Relaxed structures from a DFT study of Be on Ga's site at the As core of the 90° Shockley partial in GaAs (F-43m)

They can include metastable forms and reference structures, such as a clean host or a free molecule. Learned potentials proposed many of the starting structures, and made any amorphous part.

The defect in the dipole's cell (As288BeGa287, charge -1), relaxed in r2SCAN:
576
Lattice="19.6274 -19.6999 0.0151 21.968 19.6999 -0.0305 0 0 16.0337" pbc="T T T"
Ga 22.723 -15.994 0.009
As 15.68 -13.53 0.009
As 22.626 -13.537 0.006
Ga 18.003 -12.708 0.01
As 10.981 -10.25 0.021
As 17.973 -10.248 0.007
Ga 20.296 -9.433 0.004
As 20.337 -6.975 0.003
Ga 8.594 -6.113 0.017
Ga 15.708 -6.138 0
As 29.557 -3.759 0.003
As 8.502 -3.656 0.017
As 22.772 -3.696 -0.001
Ga 3.806 -2.864 0.014
Ga 18.197 -2.869 0
As 18.538 -0.424 0.001
Ga 1.102 0.416 0.021
As 35.443 2.825 0.002
As 21.144 2.869 -0.004
Ga 23.475 3.705 -0.007
Ga 37.754 3.711 -0.013
Ga 16.642 3.752 -0.001
As 30.601 6.103 0.029
As 16.708 6.187 0.004
As 23.582 6.161 -0.002
Ga 19.001 6.991 -0.002
Ga 25.912 6.975 0.002
Ga 32.937 6.959 -0.001
As 19.019 9.437 0.002
As 25.946 9.437 -0.002
Ga 14.419 10.208 0.024
Ga 21.315 10.263 -0.006
Ga 28.271 10.263 0.01
As 21.274 12.719 -0.01
As 28.244 12.727 -0.006
Ga 16.664 13.459 -0.017
Ga 23.577 13.543 -0.013
As 23.469 15.999 -0.022
Ga 18.839 16.795 -0.022
As 3.444 -0.414 0.077
Ga 7.909 0.402 0.057
Ga 30.586 3.614 0.082
As 14.38 12.645 0.052
Ga 31.863 -3.032 0.207
Ga 13.89 0.621 0.269
As 32.424 -0.637 0.722
Ga 11.645 0.613 1.302
As 34.718 -0.62 1.74
Ga 12.181 -6.047 1.943
As 12.243 -3.565 1.852
As 28.791 -0.484 1.946
Ga 24.334 0.42 1.93
As 10.97 2.934 1.893
Ga 8.706 7.016 1.943
As 16.98 -16.816 2.01
Ga 19.285 -15.984 2.015
As 19.171 -13.532 2.011
As 26.047 -13.504 1.987
Ga 14.471 -12.742 2.015
Ga 21.479 -12.713 2.008
As 14.468 -10.26 2.009
As 21.444 -10.259 2.006
As 28.307 -10.255 1.985
Ga 30.617 -9.503 1.997
Ga 9.817 -9.386 2.029
Ga 16.805 -9.431 2.013
Ga 23.749 -9.433 2.004
As 30.596 -7.078 1.993
As 16.847 -6.963 2.018
As 23.777 -6.982 2.004
As 9.829 -6.894 2.016
Ga 19.188 -6.154 2.009
Ga 26.087 -6.182 1.992
As 5.022 -3.668 2.026
As 19.312 -3.693 2.016
As 26.17 -3.723 1.997
Ga 35.097 -3.041 2.006
Ga 21.652 -2.863 2
Ga 28.477 -2.947 2.004
Ga 14.689 -2.806 1.979
As 21.977 -0.413 1.984
Ga 17.505 0.411 2.032
Ga 39.266 0.429 1.97
As 4.238 2.873 1.998
As 17.717 2.869 2.004
As 24.64 2.869 1.986
Ga 34.151 3.572 2.007
Ga 20.021 3.697 2.003
Ga 27.013 3.663 1.995
Ga 6.493 3.757 1.959
Ga 13.21 3.829 1.965
As 27.089 6.135 1.999
As 34.101 6.075 1.994
As 13.265 6.248 1.995
As 20.127 6.153 2.003
Ga 29.436 6.943 2.039
Ga 15.57 6.987 2.009
Ga 22.434 6.986 2.002
As 15.575 9.421 2.023
As 22.469 9.445 2.001
As 29.463 9.432 2.014
Ga 17.863 10.24 2.006
Ga 24.784 10.271 2.001
As 17.818 12.687 2.001
As 24.756 12.732 1.996
Ga 20.103 13.521 1.993
Ga 27.075 13.571 2.001
As 19.998 15.976 1.982
Ga 22.277 16.815 1.98
As 21.953 19.273 1.984
Ga 32.882 -6.312 2.11
Ga 7.343 -2.789 2.063
As 15.213 -0.395 2.06
Ga 4.646 0.425 2.064
As 31.707 2.768 2.136
As 32.849 -3.878 2.236
As 7.03 -0.336 2.201
Ga 31.033 0.389 2.453
As 11.756 -0.357 3.633
Ga 11.194 -2.746 3.913
As 38.069 -0.431 3.913
Ga 27.651 0.396 3.902
Ga 35.684 0.411 3.877
Ga 9.859 3.806 3.923
As 9.846 6.236 3.941
As 20.439 -16.823 4.017
Ga 22.732 -15.993 4.021
As 15.676 -13.542 4.014
As 22.62 -13.543 4.014
Ga 18.001 -12.717 4.014
Ga 24.913 -12.72 4.007
As 10.982 -10.259 4.026
As 17.974 -10.258 4.013
As 24.869 -10.275 4.008
Ga 27.166 -9.478 3.998
Ga 13.306 -9.384 4.005
Ga 20.296 -9.441 4.011
As 20.334 -6.984 4.01
As 27.16 -7.045 4.006
As 13.327 -6.895 3.983
Ga 29.471 -6.34 4.013
Ga 22.651 -6.158 4.007
Ga 15.687 -6.108 4.02
Ga 8.672 -5.997 4.027
As 29.458 -3.923 4.003
As 36.229 -3.771 4.031
As 22.766 -3.701 4.003
As 15.783 -3.641 4.03
As 8.699 -3.49 4.03
Ga 3.78 -2.877 4.018
Ga 18.168 -2.85 4.018
Ga 25.083 -2.883 3.999
As 3.44 -0.421 4.017
As 25.35 -0.427 3.973
Ga 1.123 0.421 3.994
Ga 14.055 0.403 4.046
Ga 20.879 0.417 4.023
As 28.151 2.823 4.024
As 14.283 2.877 3.956
As 21.157 2.87 4.003
As 35.413 2.856 3.995
As 7.574 3 3.989
Ga 16.579 3.686 4.001
Ga 23.49 3.7 3.996
Ga 37.751 3.699 3.977
As 16.678 6.14 4.011
As 23.597 6.163 4
Ga 32.94 6.946 4.008
Ga 12.136 7.022 4.002
Ga 18.977 6.961 4.006
Ga 25.927 6.985 4.001
As 12.124 9.447 4.01
As 19.005 9.414 4.007
As 25.969 9.456 4
Ga 14.434 10.193 4.038
Ga 21.302 10.25 4.005
Ga 28.299 10.302 4.009
As 21.261 12.706 3.999
As 28.305 12.787 3.999
Ga 16.678 13.477 4.018
Ga 23.564 13.531 3.996
As 23.451 15.986 3.986
Ga 18.842 16.815 3.98
As 18.528 -0.407 4.075
Ga 30.57 3.608 4.132
As 30.596 6.097 4.072
As 14.413 12.622 4.079
Ga 31.668 -3.053 4.243
Ga 8.07 0.611 4.288
As 31.153 -0.645 4.771
Ga 10.309 0.603 5.327
As 28.851 -0.632 5.764
As 34.772 -0.483 5.927
Ga 39.245 0.418 5.927
As 10.94 2.926 5.905
As 16.957 -16.825 6.016
Ga 19.271 -15.996 6.02
As 19.162 -13.54 6.022
As 26.046 -13.502 6.026
Ga 14.508 -12.7 6.019
Ga 21.472 -12.722 6.02
As 21.435 -10.267 6.018
As 28.309 -10.257 6.005
As 14.487 -10.232 6.006
Ga 30.611 -9.478 6.034
Ga 9.817 -9.39 6.03
Ga 16.82 -9.422 6.016
Ga 23.74 -9.444 6.013
As 16.861 -6.963 6.011
As 23.763 -6.995 6.015
As 9.828 -6.899 6.028
Ga 19.199 -6.154 6.016
Ga 26.072 -6.21 6.021
Ga 12.177 -6.049 6.007
As 26.131 -3.762 6.013
As 4.997 -3.698 6.014
As 19.323 -3.698 6.01
As 12.23 -3.562 6.005
Ga 28.433 -3.04 5.998
Ga 35.07 -2.95 6.019
Ga 21.662 -2.869 6.012
Ga 7.304 -2.808 6.014
As 21.993 -0.42 6.019
Ga 24.313 0.432 6.001
As 4.234 2.878 6.013
As 17.696 2.865 6.011
As 24.623 2.879 6.009
Ga 13.23 3.722 5.971
Ga 20.014 3.686 6.004
Ga 26.98 3.691 6.004
Ga 34.232 3.689 6.038
Ga 6.5 3.759 6.018
As 20.122 6.146 6.008
As 13.251 6.171 5.996
As 27.078 6.155 6.014
As 34.154 6.153 6.011
Ga 8.711 7.007 5.964
Ga 15.55 6.961 6.018
Ga 22.433 6.975 6.004
Ga 29.421 6.972 6.049
As 15.568 9.401 6.041
As 22.466 9.434 6.006
As 29.456 9.451 6.022
Ga 17.86 10.22 6.012
Ga 24.781 10.256 6.004
As 17.826 12.666 6.015
As 24.747 12.716 5.998
Ga 20.104 13.526 6.003
Ga 27.062 13.548 5.996
As 19.999 15.985 5.989
Ga 22.281 16.825 5.989
As 21.971 19.285 5.965
As 30.593 -7.051 6.056
Ga 32.889 -6.3 6.097
Ga 14.644 -2.778 6.056
As 6.749 -0.399 6.094
Ga 4.468 0.415 6.055
Ga 17.329 0.42 6.071
As 32.861 -3.863 6.176
As 14.933 -0.328 6.196
As 31.907 2.821 6.152
Ga 32.545 0.435 6.464
As 10.199 -0.384 7.637
Ga 10.815 -2.771 7.912
As 25.513 -0.428 7.941
Ga 27.909 0.4 7.908
Ga 35.924 0.387 7.883
Ga 9.874 3.778 7.926
As 20.43 -16.825 8.026
Ga 22.723 -15.994 8.027
As 15.68 -13.53 8.027
As 22.626 -13.537 8.024
Ga 18.003 -12.708 8.028
Ga 24.909 -12.674 8.018
As 10.981 -10.249 8.038
As 17.973 -10.248 8.025
As 24.884 -10.233 8.019
Ga 13.316 -9.413 8.014
Ga 20.296 -9.433 8.025
Ga 27.191 -9.43 8.014
As 20.338 -6.975 8.026
As 27.208 -6.986 8.027
As 13.357 -6.94 7.99
Ga 22.663 -6.157 8.03
Ga 8.594 -6.113 8.033
Ga 15.708 -6.138 8.017
As 29.557 -3.758 8.043
As 36.22 -3.798 8.007
As 8.502 -3.656 8.033
As 15.835 -3.682 8.011
As 22.774 -3.695 8.02
Ga 3.806 -2.864 8.031
Ga 18.197 -2.869 8.018
Ga 25.099 -2.874 8.021
As 18.538 -0.424 8.017
As 38.221 -0.438 7.965
Ga 1.102 0.416 8.038
Ga 20.859 0.419 8.001
As 28.188 2.846 7.986
As 35.443 2.826 8.02
As 7.63 2.882 7.999
As 21.144 2.869 8.012
As 14.359 3.004 8.007
Ga 23.475 3.705 8.011
Ga 37.754 3.711 8.004
Ga 16.642 3.752 8.016
As 30.601 6.104 8.047
As 9.84 6.21 7.964
As 16.708 6.186 8.022
As 23.582 6.161 8.014
Ga 12.133 6.999 7.999
Ga 19.001 6.991 8.014
Ga 25.912 6.975 8.019
Ga 32.938 6.96 8.017
As 12.12 9.429 8.021
As 19.019 9.437 8.019
As 25.946 9.437 8.015
Ga 14.418 10.209 8.044
Ga 21.315 10.264 8.01
Ga 28.271 10.263 8.027
As 21.274 12.719 8.007
As 28.244 12.727 8.01
Ga 16.664 13.459 8.014
Ga 23.577 13.543 8.004
As 23.469 15.999 7.994
Ga 18.84 16.795 7.997
Ga 29.528 -6.225 8.096
As 3.444 -0.414 8.094
Ga 7.908 0.402 8.074
Ga 30.586 3.615 8.104
As 14.38 12.645 8.1
Ga 31.863 -3.03 8.241
Ga 13.89 0.621 8.285
As 32.425 -0.634 8.743
Ga 11.645 0.613 9.319
As 34.719 -0.622 9.758
As 12.242 -3.565 9.868
As 10.97 2.933 9.911
As 16.981 -16.816 10.028
Ga 19.286 -15.983 10.032
As 19.173 -13.531 10.029
As 26.05 -13.5 10.006
Ga 14.471 -12.742 10.033
Ga 21.481 -12.711 10.027
As 14.468 -10.26 10.026
As 21.447 -10.257 10.025
As 28.311 -10.247 10.014
Ga 9.817 -9.386 10.046
Ga 16.805 -9.431 10.031
Ga 23.751 -9.428 10.029
Ga 30.606 -9.437 10.03
As 16.845 -6.963 10.036
As 23.797 -6.98 10.03
As 9.829 -6.894 10.033
Ga 19.186 -6.154 10.029
Ga 12.18 -6.046 9.96
As 5.022 -3.668 10.043
As 19.312 -3.693 10.033
As 26.181 -3.73 10.02
Ga 35.091 -3.045 10.027
Ga 21.652 -2.863 10.02
Ga 14.688 -2.806 9.995
As 28.797 -0.503 9.972
As 21.977 -0.413 10.001
Ga 17.504 0.411 10.048
Ga 24.334 0.421 9.95
Ga 39.267 0.43 9.988
As 4.239 2.875 10.016
As 17.718 2.869 10.021
As 24.639 2.87 10.004
Ga 34.15 3.572 10.025
Ga 20.021 3.697 10.02
Ga 27.012 3.665 10.015
Ga 6.494 3.76 9.977
Ga 13.211 3.827 9.985
As 27.089 6.137 10.017
As 34.1 6.075 10.011
As 13.266 6.244 10.02
As 20.127 6.153 10.019
Ga 8.706 7.028 9.963
Ga 15.57 6.988 10.027
Ga 22.434 6.986 10.019
As 15.574 9.422 10.043
As 22.469 9.445 10.017
As 29.462 9.433 10.031
Ga 17.862 10.239 10.024
Ga 24.784 10.272 10.017
As 17.822 12.687 10.025
As 24.757 12.733 10.012
Ga 20.106 13.521 10.012
Ga 27.076 13.572 10.017
As 19.999 15.976 10
Ga 22.278 16.816 9.997
As 21.954 19.274 10.002
Ga 32.821 -6.322 10.142
Ga 26.121 -6.196 10.069
Ga 28.5 -2.977 10.084
Ga 7.343 -2.788 10.08
As 15.213 -0.396 10.076
Ga 4.646 0.427 10.082
Ga 29.436 6.945 10.057
As 30.519 -7.024 10.166
As 7.03 -0.335 10.219
As 31.708 2.765 10.155
As 32.847 -3.883 10.263
Ga 31.031 0.385 10.478
As 11.757 -0.358 11.649
Ga 11.194 -2.746 11.929
As 38.069 -0.431 11.93
Ga 27.652 0.393 11.917
Ga 35.683 0.41 11.893
Ga 9.858 3.809 11.94
As 20.442 -16.82 12.034
Ga 22.735 -15.987 12.038
As 15.676 -13.542 12.031
As 22.628 -13.536 12.031
Ga 18.001 -12.717 12.031
Ga 24.921 -12.702 12.024
As 10.982 -10.26 12.043
As 17.975 -10.258 12.03
As 24.89 -10.256 12.025
Ga 13.306 -9.385 12.022
Ga 20.296 -9.44 12.028
Ga 27.179 -9.407 12.014
As 20.336 -6.984 12.027
As 27.327 -6.988 12.023
As 13.326 -6.896 12
Be 29.465 -6.309 12.027
Ga 22.655 -6.161 12.024
Ga 15.685 -6.108 12.037
Ga 8.672 -5.997 12.044
As 29.464 -4.071 12.022
As 36.231 -3.772 12.048
As 22.768 -3.703 12.02
As 15.782 -3.641 12.046
As 8.699 -3.49 12.047
Ga 3.78 -2.875 12.035
Ga 25.088 -2.888 12.015
Ga 18.167 -2.85 12.034
As 3.441 -0.42 12.034
As 25.351 -0.429 11.989
Ga 1.124 0.424 12.011
Ga 20.878 0.418 12.039
As 28.15 2.822 12.041
As 14.285 2.873 11.973
As 21.157 2.871 12.02
As 35.413 2.855 12.011
As 7.575 3.001 12.006
Ga 16.58 3.685 12.018
Ga 23.489 3.701 12.012
Ga 37.751 3.699 11.994
As 16.679 6.14 12.028
As 9.846 6.238 11.958
As 23.596 6.164 12.017
Ga 32.939 6.946 12.025
Ga 12.133 7.034 12.019
Ga 18.978 6.961 12.022
Ga 25.926 6.987 12.018
As 19.007 9.413 12.023
As 12.117 9.455 12.026
As 25.968 9.458 12.017
Ga 21.303 10.249 12.021
Ga 28.299 10.303 12.026
As 21.265 12.705 12.016
As 28.305 12.788 12.016
Ga 16.668 13.476 12.035
Ga 23.566 13.532 12.013
As 23.452 15.987 12.003
Ga 18.842 16.815 11.996
As 18.527 -0.406 12.092
Ga 14.056 0.4 12.063
Ga 30.569 3.608 12.148
As 30.596 6.097 12.089
Ga 14.424 10.202 12.054
As 14.404 12.628 12.094
Ga 31.621 -3.086 12.26
Ga 8.07 0.612 12.305
As 31.145 -0.665 12.787
Ga 10.309 0.603 13.343
As 28.846 -0.652 13.771
As 30.525 -6.996 13.918
As 34.77 -0.485 13.942
Ga 39.245 0.418 13.944
As 10.94 2.926 13.921
As 16.958 -16.824 14.032
Ga 19.271 -15.995 14.036
As 19.163 -13.539 14.038
As 26.048 -13.498 14.041
Ga 14.507 -12.701 14.035
Ga 21.473 -12.72 14.035
As 21.438 -10.265 14.034
As 14.486 -10.233 14.022
As 28.315 -10.248 14.01
Ga 9.817 -9.39 14.047
Ga 16.819 -9.422 14.031
Ga 23.743 -9.439 14.021
Ga 30.602 -9.414 14.033
As 16.859 -6.963 14.027
As 23.783 -6.993 14.022
As 9.828 -6.899 14.045
Ga 19.196 -6.154 14.029
Ga 26.106 -6.226 13.977
Ga 12.177 -6.049 14.024
As 26.136 -3.771 14.026
As 4.997 -3.697 14.031
As 19.322 -3.698 14.025
As 12.23 -3.562 14.022
Ga 28.448 -3.073 13.959
Ga 35.064 -2.952 14.031
Ga 21.661 -2.869 14.025
Ga 7.304 -2.808 14.03
As 21.993 -0.42 14.034
Ga 24.313 0.432 14.013
As 4.235 2.88 14.03
As 17.696 2.865 14.028
As 24.622 2.88 14.025
Ga 13.23 3.72 13.986
Ga 20.014 3.686 14.021
Ga 26.979 3.694 14.018
Ga 6.5 3.763 14.034
As 20.122 6.146 14.026
As 13.253 6.168 14.005
As 27.078 6.157 14.03
As 34.153 6.151 14.027
Ga 8.711 7.019 13.977
Ga 15.55 6.963 14.033
Ga 22.433 6.975 14.021
As 22.466 9.434 14.023
As 29.456 9.451 14.039
Ga 17.859 10.22 14.028
Ga 24.781 10.257 14.021
As 17.83 12.665 14.024
As 24.747 12.716 14.016
Ga 20.106 13.527 14.018
Ga 27.063 13.548 14.013
As 20 15.986 14.005
Ga 22.281 16.825 14.006
As 21.971 19.286 13.981
Ga 32.831 -6.312 14.097
Ga 14.644 -2.778 14.073
As 6.749 -0.398 14.111
Ga 4.468 0.417 14.071
Ga 17.329 0.419 14.088
Ga 34.23 3.686 14.053
Ga 29.42 6.973 14.065
As 15.567 9.403 14.053
As 32.859 -3.869 14.183
As 14.934 -0.328 14.214
As 31.906 2.815 14.166
Ga 32.538 0.426 14.471
As 10.199 -0.384 15.653
Ga 10.815 -2.771 15.93
Ga 27.907 0.399 15.902
Ga 35.922 0.387 15.896
Ga 9.874 3.778 15.941
As 20.43 -16.825 16.043
Ga 24.909 -12.674 16.031
As 24.884 -10.233 16.03
Ga 13.315 -9.413 16.031
Ga 27.191 -9.43 16.013
As 27.209 -6.986 16.022
As 13.357 -6.94 16.007
Ga 22.662 -6.157 16.026
Ga 29.529 -6.227 15.993
As 36.22 -3.797 16.018
As 15.835 -3.682 16.029
Ga 25.096 -2.874 16.019
As 25.512 -0.428 15.954
As 38.22 -0.438 15.981
Ga 20.859 0.419 16.017
As 28.187 2.845 15.997
As 7.631 2.882 16.015
As 14.359 3.004 16.023
As 9.84 6.21 15.975
Ga 12.133 6.999 16.001
As 12.12 9.43 16.003
